Relaxed surfaces of Hf2Cu2Ga3 (Cmmm)

Miller indices refer to the conventional cell with roughly a = 4.1 Å, b = 25.9 Å, c = 4.1 Å. A slab's termination, or an adsorbate's site, needn't be the most stable one. Unless it was free, the lattice is the bulk crystal's, which may come from another functional.

A (010) slab (4 Cu, 6 Ga and 4 Hf atoms), relaxed in RPBE:
14
Lattice="4.1148 0 0 0 4.1128 0 0 0 26.6107" pbc="T T F"
Hf 0 0 7.617
Ga 2.057 2.056 7.683
Cu 2.057 0 9.38
Cu 0 2.056 9.381
Ga 0 0 10.983
Hf 2.057 2.056 11.353
Ga 2.057 0 13.305
Ga 0 2.056 13.305
Hf 2.057 2.056 15.257
Ga 0 0 15.628
Cu 2.057 0 17.23
Cu 0 2.056 17.23
Ga 2.057 2.056 18.927
Hf 0 0 18.994

A (010) slab with N added as an adsorbate (8 Cu, 12 Ga, 8 Hf and 1 N atoms), relaxed in RPBE with the first 20 atoms held:
29
Lattice="4.1148 4.1128 0 -4.1148 4.1128 0 0 0 26.6107" pbc="T T F"
Hf 0 0 6.367
Ga -2.057 2.056 6.433
Ga 2.057 2.056 6.433
Hf 0 4.113 6.367
Cu 0 2.056 8.131
Cu -2.057 4.113 8.13
Cu 2.057 4.113 8.13
Cu 0 6.169 8.131
Ga 0 0 9.733
Ga 0 4.113 9.733
Hf -2.057 2.056 10.103
Hf 2.057 2.056 10.103
Ga 0 2.056 12.055
Ga -2.057 4.113 12.055
Ga 2.057 4.113 12.055
Ga 0 6.169 12.055
Hf -2.057 2.056 14.007
Hf 2.057 2.056 14.007
Ga 0 0 14.378
Ga 0 4.113 14.378
Cu 0.042 2.056 15.852
Cu -0.045 6.169 15.974
Cu 2.096 3.964 16.079
Cu -2.019 4.261 16.079
Ga 1.998 6.169 17.378
Hf 0.169 0.417 17.983
Hf 0.169 3.696 17.983
Ga -1.447 6.169 18.162
N 0.788 2.056 18.967

A (010) slab with N added as an adsorbate (8 Cu, 12 Ga, 8 Hf and 1 N atoms), relaxed in RPBE with the first 20 atoms held:
29
Lattice="4.1148 4.1128 0 -4.1148 4.1128 0 0 0 26.6107" pbc="T T F"
Hf 0 0 6.367
Ga -2.057 2.056 6.433
Ga 2.057 2.056 6.433
Hf 0 4.113 6.367
Cu 0 2.056 8.131
Cu -2.057 4.113 8.13
Cu 2.057 4.113 8.13
Cu 0 6.169 8.131
Ga 0 0 9.733
Ga 0 4.113 9.733
Hf -2.057 2.056 10.103
Hf 2.057 2.056 10.103
Ga 0 2.056 12.055
Ga -2.057 4.113 12.055
Ga 2.057 4.113 12.055
Ga 0 6.169 12.055
Hf -2.057 2.056 14.007
Hf 2.057 2.056 14.007
Ga 0 0 14.378
Ga 0 4.113 14.378
Cu 0 2.056 15.877
Cu 0 6.169 15.887
Cu -2.057 4.113 16.071
Cu 2.057 4.113 16.071
Ga -1.907 6.169 17.714
Ga 1.907 6.169 17.714
Hf 0 0.112 17.904
Hf 0 4.001 17.904
N 0 2.057 18.57

A (010) slab (8 Cu, 12 Ga and 8 Hf atoms), relaxed in RPBE with the first 20 atoms held:
28
Lattice="4.1148 4.1128 0 -4.1148 4.1128 0 0 0 26.6107" pbc="T T F"
Hf 0 0 6.367
Ga -2.057 2.056 6.433
Ga 2.057 2.056 6.433
Hf 0 4.113 6.367
Cu 0 2.056 8.131
Cu -2.057 4.113 8.13
Cu 2.057 4.113 8.13
Cu 0 6.169 8.131
Ga 0 0 9.733
Ga 0 4.113 9.733
Hf -2.057 2.056 10.103
Hf 2.057 2.056 10.103
Ga 0 2.056 12.055
Ga -2.057 4.113 12.055
Ga 2.057 4.113 12.055
Ga 0 6.169 12.055
Hf -2.057 2.056 14.007
Hf 2.057 2.056 14.007
Ga 0 0 14.378
Ga 0 4.113 14.378
Cu 0 2.056 15.974
Cu -2.057 4.112 15.974
Cu 2.058 4.113 15.974
Cu 0.002 6.169 15.974
Ga -2.056 2.056 17.667
Hf -4.114 4.112 17.736
Hf 0.001 4.113 17.736
Ga -2.056 6.169 17.666
